Relaxed structures: amorphous P15S72Se13

A learned potential made each cell by melting and quenching, and DFT then relaxed it at 0 K.

A cell of the glass, with its volume free (P14S70Se13), relaxed in r2SCAN+rVV10:
97
Lattice="13.9309 0 0 0 13.9309 0 0 0 13.9309" pbc="T T T"
S 8.551 8.844 0.29
S 12.399 13.924 0.325
S 13.591 10.32 0.455
S 7.632 11.941 0.54
S 2.755 11.149 0.71
S 7.997 6.953 0.803
P 9.286 1.368 0.866
S 1.425 9.518 0.926
S 4.192 1.541 1.019
P 12.387 4.412 1.055
S 13.763 6.003 1.231
S 6.026 11.367 1.69
S 7.276 4.137 1.795
S 10.464 5.01 1.754
S 1.904 12.635 1.757
S 10.946 10.425 2.204
S 12.866 11.029 2.311
S 8.185 0.436 2.437
Se 10.949 8.223 2.48
S 12.822 3.158 2.708
Se 4.561 2.611 2.897
S 6.76 9.894 2.925
P 0.741 5.347 3.101
S 11.29 13.794 3.615
S 1.086 7.34 3.683
P 2.474 12.205 3.798
Se 1.329 1.238 3.941
P 9.576 0.714 4.033
S 12.893 4.645 4.127
S 4.237 13.313 4.247
S 4.986 7.071 4.33
S 2.747 10.374 4.273
P 3.575 1.359 4.484
S 10.288 7.951 4.567
S 9.54 2.539 4.717
P 6.809 10.879 4.839
S 0.983 13.198 4.88
S 4.934 5.242 5.092
S 8.804 11.602 5.09
S 8.463 13.58 5.544
S 2.807 4.976 5.685
S 11.938 7.596 5.706
Se 1.941 6.911 5.771
S 7.147 9.026 5.879
Se 13.042 9.485 5.88
S 5.211 8.37 5.956
S 4.143 2.126 6.164
S 10.097 4.884 7.015
Se 7.885 5.093 7.024
S 11.524 10.71 6.984
S 7.227 3.063 7.568
S 2.972 12.778 7.704
S 5.97 13.724 7.967
S 13.765 0.229 8.325
S 10.847 9.616 8.524
Se 1.946 0.642 8.577
S 1.707 4.042 8.636
S 10.967 5.862 8.575
S 7.613 11.092 8.608
Se 5.246 10.461 8.668
S 7.616 13.044 9.004
P 4.547 12.632 9.092
S 2.876 9.769 9.249
S 3.506 4.474 9.338
S 13.763 11.088 9.38
S 6.527 3.144 9.532
S 4.6 2.604 9.585
S 12.498 3.101 9.764
S 5.109 7.221 9.78
P 12.986 12.995 9.92
S 11.111 13.376 9.885
S 13.191 7.973 9.954
P 12.252 9.846 10.146
S 11.136 4.569 10.167
P 3.681 8.341 10.442
Se 0.532 3.655 10.582
S 8.137 8.269 10.833
S 4.294 13.15 10.914
S 2.125 6.986 11.038
S 0.491 8.003 11.66
S 0.239 13.075 11.655
S 11.451 10.249 11.83
S 4.219 9.534 12.126
P 7.444 9.05 12.438
Se 7.242 11.316 12.372
Se 5.68 4.465 12.51
S 13.476 0.777 12.705
S 8.969 4.342 12.724
S 10.968 6.981 12.954
S 5.501 8.364 13.171
S 12.409 3.535 13.282
S 7.565 1.555 13.499
Se 10.302 13.606 13.602
S 3.975 4.691 13.846
Se 2.771 2.835 13.854
P 7.34 3.627 13.868
P 9.726 5.905 13.927

A cell of the glass, with its volume free (P16S74Se13), relaxed in r2SCAN+rVV10:
103
Lattice="14.1185 0 0 0 14.1185 0 0 0 14.1185" pbc="T T T"
S 5.562 8.832 0.107
Se 3.013 10.807 0.242
Se 1.983 6.143 0.332
S 0.911 8.056 0.518
P 10.571 8.348 0.479
S 8.568 2.999 0.616
S 5.544 3.379 0.569
S 10.345 5.123 0.748
S 12.086 9.781 0.772
S 1.936 12.645 0.795
S 11.763 6.667 0.859
S 2.097 9.322 1.607
S 6.047 12.231 2.094
S 9.433 13.882 2.086
Se 4.75 14.076 2.143
S 5.236 4.553 2.154
S 9.253 8.608 2.195
S 1.868 5.463 2.504
S 11.229 2.289 2.645
P 9.109 2.794 2.561
S 2.751 13.233 2.568
P 11.989 9.956 2.898
S 11.192 0.242 2.994
S 9.919 10.358 3.035
S 14.051 5.595 3.074
S 8.197 0.967 3.213
S 13.17 11.306 3.537
S 8.752 4.295 3.742
S 12.009 8.068 3.834
S 5.631 3.414 3.855
P 14.068 7.615 3.905
S 6.853 11.926 3.891
Se 3.862 2.262 4.388
S 5.461 10.646 4.898
S 7.893 8.481 5.471
Se 2.787 4.007 5.659
S 7.09 6.627 5.663
S 11.182 5.382 5.794
S 13.256 13.933 5.802
S 0.823 3.137 5.919
S 2.3 13.456 5.929
S 0.1 7.22 5.989
S 10.359 12.41 6.09
S 6.688 9.956 6.339
S 7.135 2.367 6.534
P 10.882 10.394 6.559
Se 11.742 3.431 6.699
S 8.998 1.505 6.776
Se 12.214 6.971 6.913
Se 5.607 13.627 6.974
P 0.718 0.043 7.127
S 7.912 5.826 7.402
P 11.969 13.075 7.4
S 3.627 12.955 7.476
S 12.652 11.061 7.586
S 0.889 2.058 7.684
S 5.944 1.543 7.946
S 3.054 7.018 7.941
S 10.126 2.703 7.999
S 2.635 9.019 7.963
S 9.613 9.85 8.233
S 6.377 5.311 8.634
S 1.327 6.004 8.56
S 0.527 13.199 8.808
P 9.857 11.583 9.428
P 5.987 7.284 9.489
S 3.345 9.809 9.718
S 3.223 3.673 9.789
S 11.504 5.76 9.898
S 7.819 11.478 10.058
S 11.609 7.74 10.25
S 8.804 0.607 10.507
S 13.011 1.85 10.506
Se 1.725 5.185 10.535
S 2.796 1.903 10.638
P 0.103 9.534 10.641
Se 5.323 13.287 10.579
S 7.713 7.609 10.689
P 7.62 13.324 11.06
Se 9.898 4.942 11.246
S 4.865 6.672 11.207
S 10.861 10.854 11.185
P 12.415 12.294 11.166
Se 2.17 8.802 11.296
S 6.018 2.644 11.632
S 13.098 8.044 11.688
S 14.093 11.174 11.973
P 4.337 1.866 12.121
P 6.752 6.25 12.102
P 12.909 1.829 12.405
S 4.362 13.884 12.454
S 13.026 4.786 12.636
S 6.219 10.084 12.803
S 9.65 8.305 12.929
P 11.025 4.224 13.067
S 11.817 13.098 13.077
S 7.665 13.028 13.197
S 10.949 2.181 13.274
S 8.013 11.04 13.371
S 13.464 0.122 13.505
S 14.001 3.263 13.567
Se 3.411 2.697 14.004
S 6.637 7.022 14.028

A cell of the glass, with its volume free (P14S70Se13), relaxed in r2SCAN+rVV10:
97
Lattice="13.7629 0 0 0 13.7629 0 0 0 13.7629" pbc="T T T"
S 10.723 1.019 0.05
S 12.8 7.161 0.113
P 4.627 8.077 0.097
Se 3.275 10.084 0.284
S 9.361 6.55 0.43
S 12.067 11.993 0.43
S 4.631 13.152 0.727
S 1.577 11.967 0.891
S 3.491 6.553 1.022
S 6.397 8.067 1.188
S 12.843 8.811 1.328
S 4.94 11.255 1.302
S 2.1 1.47 1.376
S 6.656 4.313 1.502
P 2.719 13.371 1.689
S 8.135 13.698 1.777
Se 12.786 3.68 1.936
S 8.582 10.187 2.354
S 8.544 1.751 2.681
S 6.786 2.765 2.886
Se 0.984 4.565 2.959
S 11.336 4.947 2.973
Se 3.555 7.462 3.048
P 5.603 8.634 3.091
Se 3.526 2.249 3.425
S 11.508 13.319 3.465
S 3.026 13.01 3.809
P 9.26 10.859 4.019
S 2.715 10.975 3.99
S 11.302 11.315 4.044
S 6.922 7.449 4.243
S 0.723 10.654 4.224
S 1.637 3.017 4.346
S 6.385 11.757 4.502
P 10.589 3.746 4.59
S 12.916 0.301 4.716
S 8.222 12.506 4.911
S 12.27 7.729 5.205
S 9.695 5.447 5.548
S 4.348 2.665 5.687
S 0.444 7.502 5.736
S 9.304 9.488 5.665
S 12.307 3.381 5.76
P 7.341 8.764 5.86
S 6 10.368 6.011
Se 5.592 0.892 6.152
S 12.035 1.387 6.247
Se 0.095 10.987 6.321
Se 6.601 4.233 6.736
Se 11.162 6.554 6.775
S 8.824 1.406 7.111
S 2.5 4.874 7.168
P 0.383 8.94 7.316
P 6.921 2.123 7.461
S 7.226 7.822 7.525
S 10.738 12.361 7.463
S 2.351 9.208 8.023
S 2.417 13.051 8.026
S 2.172 3.215 8.329
Se 3.852 6.18 8.307
Se 8.224 4.736 8.458
S 12.795 8.521 8.63
S 0.537 13.516 8.763
S 0.177 3.248 8.855
Se 9.947 1.67 8.999
P 11.061 13.312 9.139
S 6.983 12.619 9.255
S 2.574 7.656 9.35
S 6.524 2.086 9.534
S 3.501 0.071 9.57
S 6.738 4.129 9.955
S 13.612 4.879 10.012
S 13.559 11.137 10.648
S 5.594 8.702 10.744
S 10.027 12.167 10.823
P 8.008 12.519 10.88
P 0.764 13.054 10.865
S 2.85 12.537 11.027
S 7.515 9.317 11.09
S 9.861 4.916 11.153
S 11.052 6.573 11.204
S 3.802 3.511 11.491
S 10.915 3.316 11.79
S 0.422 4.437 11.937
S 0.069 0.667 11.984
Se 2.479 5.242 12.006
S 5.284 7.144 12.064
S 7.713 0.424 12.193
S 0.238 9.916 12.218
S 7.36 10.982 12.272
S 10.602 9.386 12.755
S 4.639 2.675 13.136
P 10.773 7.326 13.175
S 6.554 3.474 13.421
P 12.363 10.218 13.586
P 9.066 13.444 13.664
S 10.156 2.966 13.751

A cell of the glass, with its volume free (P16S74Se13), relaxed in r2SCAN+rVV10:
103
Lattice="14.0586 0 0 0 14.0586 0 0 0 14.0586" pbc="T T T"
S 7.424 10.511 0.024
S 5.589 1.736 0.265
Se 1.822 3.303 0.326
S 5.396 5.572 0.369
P 1.763 7.124 0.419
S 12.927 1.51 0.464
P 12.656 7.615 1.008
S 3.441 8.29 1.035
Se 0.443 12.611 1.646
S 11.823 2.78 1.734
P 4.445 6.54 1.709
P 0.199 0.619 1.85
S 2.077 1.708 1.757
S 0.451 8.062 1.866
S 11.285 6.358 1.969
S 8.309 1.597 2.067
P 6.203 1.717 2.075
S 8.4 5.122 2.261
S 9.373 12.094 2.305
S 11.854 9.413 2.371
S 6.054 12.561 2.397
S 2.865 5.381 2.674
S 8.595 8.571 2.722
P 10.421 8.064 2.984
S 10.6 13.498 3.092
S 13.167 3.126 3.221
S 5.464 0.215 3.364
S 5.757 3.336 3.387
S 5.491 7.354 3.387
S 7.658 11.842 3.442
S 13.495 1.156 3.748
P 7.767 4.005 3.676
S 3.039 11.202 3.949
S 8.757 2.129 4
Se 0.735 11.336 4.423
S 3.771 7.731 4.485
S 3.174 5.785 4.683
Se 11.606 12.283 4.703
S 10.878 7.182 4.889
S 3.956 11.839 5.545
Se 7.751 5.014 5.715
S 0.808 8.11 5.943
S 9.631 8.023 6.22
S 4.934 1.442 6.434
Se 0.682 10.325 6.493
S 11.484 13.465 6.58
S 8.919 3.515 6.814
S 0.049 1.546 6.944
S 5.987 8.486 6.929
Se 10.888 9.775 6.884
S 12.205 4.991 7.037
S 6.805 0.843 7.057
Se 4.165 10.124 7.236
S 13.419 13.688 7.206
S 3.975 5.712 7.63
S 0.53 7.192 7.733
S 3.611 1.038 7.912
S 12.569 6.798 7.934
P 7.378 2.654 8.03
S 2.548 4.337 8.099
S 5.248 11.736 8.328
S 8.985 11.511 8.401
S 12 3.544 8.475
S 6.929 8.563 8.619
S 13.805 2.592 8.684
S 3.772 7.233 9.053
P 10.403 10.044 9.136
S 12.352 10.896 9.215
Se 3.603 2.77 9.284
S 8.811 1.865 9.4
S 9.419 5.885 9.521
S 1.629 10.846 9.594
S 8.097 12.542 9.945
Se 5.606 7.328 10.165
S 4.903 11.491 10.301
S 11.829 14.004 10.485
S 1.655 13.984 10.687
S 0.361 5.516 10.782
P 6.949 11.078 10.935
P 11.975 12.134 10.933
S 5.882 0.905 10.955
P 7.534 1.886 11.093
P 1.351 11.97 11.14
P 9.158 5.121 11.262
S 12.289 8.013 11.535
Se 7.136 4.026 11.632
S 10.7 3.768 11.822
Se 8.27 8.229 11.873
S 10.537 11.197 11.953
P 13.884 6.818 12.086
S 13.657 11.721 12.23
S 8.942 1.071 12.472
S 2.611 2.389 12.486
S 1.328 8.201 12.697
P 1.742 0.502 12.765
S 6.595 11.983 12.803
S 9.229 6.471 12.871
S 2.585 11.599 12.893
S 3.505 13.403 13.21
S 9.728 2.765 13.32
S 6.723 8.762 13.414
Se 11.85 9.078 13.498
S 13.267 5.855 13.84

A cell of the glass, with its volume free (P14S70Se13), relaxed in r2SCAN+rVV10:
97
Lattice="13.8499 0 0 0 13.8499 0 0 0 13.8499" pbc="T T T"
Se 12.095 8.582 0.062
S 4.604 12.581 0.243
P 6.978 6.734 0.29
S 1.765 8.975 0.295
S 4.298 2.578 0.84
P 5.835 3.703 0.994
S 8.074 8.022 1.187
S 7.696 11.758 1.174
Se 10.976 4.894 1.261
S 6.2 13.231 1.302
S 5.512 5.75 1.474
S 0.022 3.009 1.573
Se 10.327 1.03 1.678
S 4.508 9.071 1.655
S 13.073 4.916 1.81
P 2.496 8.704 2.293
S 7.08 2.998 2.534
S 2.206 6.576 2.498
S 11.382 12.015 2.98
S 8.039 11.13 3.094
S 10.1 4.221 3.301
S 8.164 4.632 3.328
S 9.19 0.488 3.468
S 13.388 7.67 4.01
P 9.552 12.316 4.041
S 3.594 1.774 4.227
S 12.837 1.378 4.254
S 12.563 11.041 4.337
S 6.158 0.125 4.444
Se 1.496 6.649 4.58
S 4.154 13.695 4.697
S 0.402 13.812 4.714
S 11.86 6.971 5.154
S 13.165 3.075 5.364
S 1.923 10.3 5.423
S 4.647 4.625 5.54
Se 3.847 9.145 5.452
S 5.309 10.771 5.485
P 4.699 2.714 5.739
S 6.572 1.64 5.826
S 13.128 12.444 5.757
S 9.778 9.266 6.282
Se 9.924 2.29 6.483
P 11.843 8.572 6.567
S 8.342 5.144 7.037
P 12.122 2.572 7.136
P 0.975 9.7 7.202
S 6.489 7.693 7.312
S 5.169 11.6 7.438
S 4.154 1.847 7.59
S 2.145 2.179 7.593
S 1.146 7.801 7.652
S 10.531 12.278 7.774
Se 1.974 4.407 7.967
S 12.013 4.544 7.962
P 9.865 10.484 7.995
S 6.973 12.185 8.053
S 12.827 1.161 8.209
P 8.999 3.505 8.19
S 2.027 12.686 8.286
S 11.419 7.584 8.397
P 7.353 6.241 8.589
S 4.018 6.63 8.828
S 5.179 8.283 8.81
S 1.963 10.762 8.796
Se 7.918 10.444 9.133
S 7.69 2.659 9.312
S 11.142 9.372 9.34
S 10.65 4.056 9.386
Se 5.537 5.052 9.382
S 0.951 4.555 9.854
S 8.47 6.859 10.022
Se 3.018 13.843 10.176
S 12.999 12.183 10.607
S 0.498 9.125 11.111
S 3.72 11.954 11.104
S 2.509 4.057 11.221
S 10.92 12.115 11.152
S 4.874 1.044 11.488
Se 11.768 1.391 11.749
Se 12.767 7.664 11.908
S 0.128 10.975 11.89
S 7.115 12.375 11.852
S 12.773 3.326 12.146
P 5.317 13.012 12.101
S 5.976 7.375 12.337
Se 9.574 2.089 12.354
S 3.983 7.251 12.709
S 6.751 3.818 12.944
S 1.707 4.567 12.992
S 1.296 1.07 13.177
S 10.91 11.777 13.153
P 0.527 2.811 13.401
S 8.209 5.166 13.442
S 10.334 9.832 13.404
P 3.776 9.227 13.49
S 8.955 0.611 13.788

A cell of the glass, with its volume free (P16S74Se13), relaxed in r2SCAN+rVV10:
103
Lattice="14.1233 0 0 0 14.1233 0 0 0 14.1233" pbc="T T T"
S 2.464 6.482 0.129
S 7.067 9.509 0.137
S 10.793 7.956 0.232
S 0.414 6.814 0.484
S 4.625 14.038 0.458
S 9.096 6.938 0.639
Se 6.719 0.546 0.809
S 7.569 11.38 0.814
P 0.315 12.966 0.757
S 10.438 2.861 0.89
S 13.887 5.041 1.146
S 1.979 12.122 1.245
S 6.691 2.693 1.312
S 9.476 11.018 1.366
Se 0.041 1.774 1.745
P 7.783 8.24 1.747
S 11.643 13.706 2.27
S 13.152 12.338 2.363
S 9.675 3.769 2.525
S 4.476 4.654 2.62
S 1.93 8.878 2.789
S 8.965 9.575 2.833
S 12.48 1.27 3.086
S 12.217 7.428 3.283
S 3.477 7.798 3.445
Se 2.705 5.674 3.54
S 4.889 11.25 3.54
S 6.083 5.433 3.562
S 11.218 4.28 3.805
S 3.771 0.269 4.175
S 10.883 6.268 4.249
S 0.643 9.049 4.436
P 1.688 0.612 4.626
S 13.872 7.259 4.601
S 1.775 11.807 4.632
P 3.842 12.357 4.704
S 8.852 1.352 4.756
S 2.037 2.738 4.758
Se 0.064 3.484 5.315
S 11.785 10.963 5.464
P 6.038 4.579 5.568
S 5.322 2.794 5.65
Se 8.339 4.721 5.853
Se 7.138 10.494 5.942
Se 12.843 12.817 5.995
S 4.044 9.202 6.404
P 0.892 12.305 6.514
S 1.503 0.204 6.741
P 8.822 1.498 6.665
S 9.993 8.621 6.69
S 4.464 12.509 6.705
S 5.362 6.03 6.796
Se 2.846 5.015 7.025
S 10.742 0.931 7.341
P 5.284 10.632 7.294
P 11.372 10.114 7.401
S 1.889 7.103 7.465
S 7.512 0.14 7.624
S 8.488 3.432 7.578
S 0.41 3.929 7.619
P 8.443 9.717 7.639
S 1.141 11.099 7.97
S 13.191 5.215 8.087
S 3.271 8.304 8.193
S 9.758 11.264 8.245
S 3.978 4.355 8.834
S 7.467 8.803 9.009
Se 6.2 1.167 9.055
S 10.49 0.599 9.372
S 13.725 0.492 9.544
Se 2.797 2.864 9.971
S 12.457 11.678 10.325
S 10.967 2.234 10.384
S 13.171 2.14 10.496
S 6.283 11.969 10.679
S 6.377 4.621 10.825
S 1.632 7.32 10.843
S 3.429 11.227 10.771
S 13.934 13 10.832
Se 7.308 1.32 11.083
S 10.051 6.925 11.142
Se 7.888 13.136 11.55
S 9.874 10.22 11.759
S 13.532 4.985 11.862
S 1.767 10.749 11.909
S 4.741 7.487 12.046
Se 2.555 3.916 12.053
S 12.815 8.752 12.056
P 10.758 8.305 12.24
P 11.44 11.566 12.188
P 4.814 11.901 12.249
P 2.643 7.606 12.442
S 4.224 13.924 12.568
P 5.841 4.468 12.664
S 11 13.208 13.074
S 4.281 3.172 13.224
S 12.769 10.354 13.34
S 2.347 9.497 13.392
P 13.005 4.142 13.507
S 10.903 4.23 13.534
S 5.522 6.408 13.577
S 13.469 2.071 13.768
S 7.444 3.741 13.834
